Relaxed structures: Ir3In4

In Ir3In4, every In atom was replaced by Mg or Zn. Each began in the structure of Ir3In4, and the atoms and the lattice relaxed within its symmetry.

Ir3In4 (R-3m), relaxed in PBEsol (our DFT code):
{"group": "R-3m", "cell": {"a": 4.514, "c": 21.79}, "sites": [["In", "6c", 0, 0, 0.1294], ["In", "6c", 0, 0, 0.3814], ["Ir", "3a", 0, 0, 0], ["Ir", "6c", 0, 0, 0.2541]]}

Ir3In4 (R-3m), relaxed in LDA (VASP):
{"group": "R-3m", "cell": {"a": 4.486, "c": 21.673}, "sites": [["In", "6c", 0, 0, 0.1294], ["In", "6c", 0, 0, 0.3813], ["Ir", "3a", 0, 0, 0], ["Ir", "6c", 0, 0, 0.254]]}

Ir3In4 (R-3m), relaxed in r2SCAN (GPAW):
{"group": "R-3m", "cell": {"a": 4.53, "c": 21.895}, "sites": [["In", "6c", 0, 0, 0.1293], ["In", "6c", 0, 0, 0.3811], ["Ir", "3a", 0, 0, 0], ["Ir", "6c", 0, 0, 0.2537]]}

Ir3In4 (R-3m), relaxed in HSE06 (our DFT code):
{"group": "R-3m", "cell": {"a": 4.524, "c": 21.856}, "sites": [["In", "6c", 0, 0, 0.1294], ["In", "6c", 0, 0, 0.3812], ["Ir", "3a", 0, 0, 0], ["Ir", "6c", 0, 0, 0.2542]]}

Ir3Mg4 (R-3m), relaxed in LDA (VASP):
{"group": "R-3m", "cell": {"a": 4.45, "c": 19.404}, "sites": [["Ir", "3a", 0, 0, 0], ["Ir", "6c", 0, 0, 0.2696], ["Mg", "6c", 0, 0, 0.1345], ["Mg", "6c", 0, 0, 0.4028]]}

Ir3Mg4 (R-3m), relaxed in r2SCAN (GPAW) (doubtful: it relaxed to a cell whose proportions differ from the given one's by over 8%):
{"group": "R-3m", "cell": {"a": 4.426, "c": 20.867}, "sites": [["Ir", "3a", 0, 0, 0], ["Ir", "6c", 0, 0, 0.2565], ["Mg", "6c", 0, 0, 0.1292], ["Mg", "6c", 0, 0, 0.3823]]}

Ir3Mg4 (R-3m), relaxed in HSE06 (our DFT code) (doubtful: it relaxed to a cell whose proportions differ from the given one's by over 8%):
{"group": "R-3m", "cell": {"a": 4.41, "c": 20.885}, "sites": [["Ir", "3a", 0, 0, 0], ["Ir", "6c", 0, 0, 0.2559], ["Mg", "6c", 0, 0, 0.1286], ["Mg", "6c", 0, 0, 0.3813]]}

Ir3Zn4 (R-3m), relaxed in LDA (VASP):
{"group": "R-3m", "cell": {"a": 4.2, "c": 19.789}, "sites": [["Ir", "3a", 0, 0, 0], ["Ir", "6c", 0, 0, 0.2554], ["Zn", "6c", 0, 0, 0.1306], ["Zn", "6c", 0, 0, 0.3866]]}

Ir3Zn4 (R-3m), relaxed in HSE06 (our DFT code):
{"group": "R-3m", "cell": {"a": 4.254, "c": 20.05}, "sites": [["Ir", "3a", 0, 0, 0], ["Ir", "6c", 0, 0, 0.2553], ["Zn", "6c", 0, 0, 0.1302], ["Zn", "6c", 0, 0, 0.3858]]}

Ir3Mg4 (R-3m), held on the lattice of Ir3In4, relaxed in PBEsol (our DFT code):
{"group": "R-3m", "cell": {"a": 4.514, "c": 21.79}, "sites": [["Ir", "3a", 0, 0, 0], ["Ir", "6c", 0, 0, 0.2576], ["Mg", "6c", 0, 0, 0.128], ["Mg", "6c", 0, 0, 0.3797]]}

Ir3Mg4 (R-3m), held on the lattice of Ir3In4, relaxed in LDA (VASP):
{"group": "R-3m", "cell": {"a": 4.485, "c": 21.674}, "sites": [["Ir", "3a", 0, 0, 0], ["Ir", "6c", 0, 0, 0.257], ["Mg", "6c", 0, 0, 0.1277], ["Mg", "6c", 0, 0, 0.3791]]}

Ir3Mg4 (R-3m), held on the lattice of Ir3In4, relaxed in r2SCAN (GPAW):
{"group": "R-3m", "cell": {"a": 4.53, "c": 21.9}, "sites": [["Ir", "3a", 0, 0, 0], ["Ir", "6c", 0, 0, 0.2561], ["Mg", "6c", 0, 0, 0.1272], ["Mg", "6c", 0, 0, 0.3783]]}

Ir3Mg4 (R-3m), held on the lattice of Ir3In4, relaxed in HSE06 (our DFT code):
{"group": "R-3m", "cell": {"a": 4.523, "c": 21.859}, "sites": [["Ir", "3a", 0, 0, 0], ["Ir", "6c", 0, 0, 0.2562], ["Mg", "6c", 0, 0, 0.1267], ["Mg", "6c", 0, 0, 0.378]]}
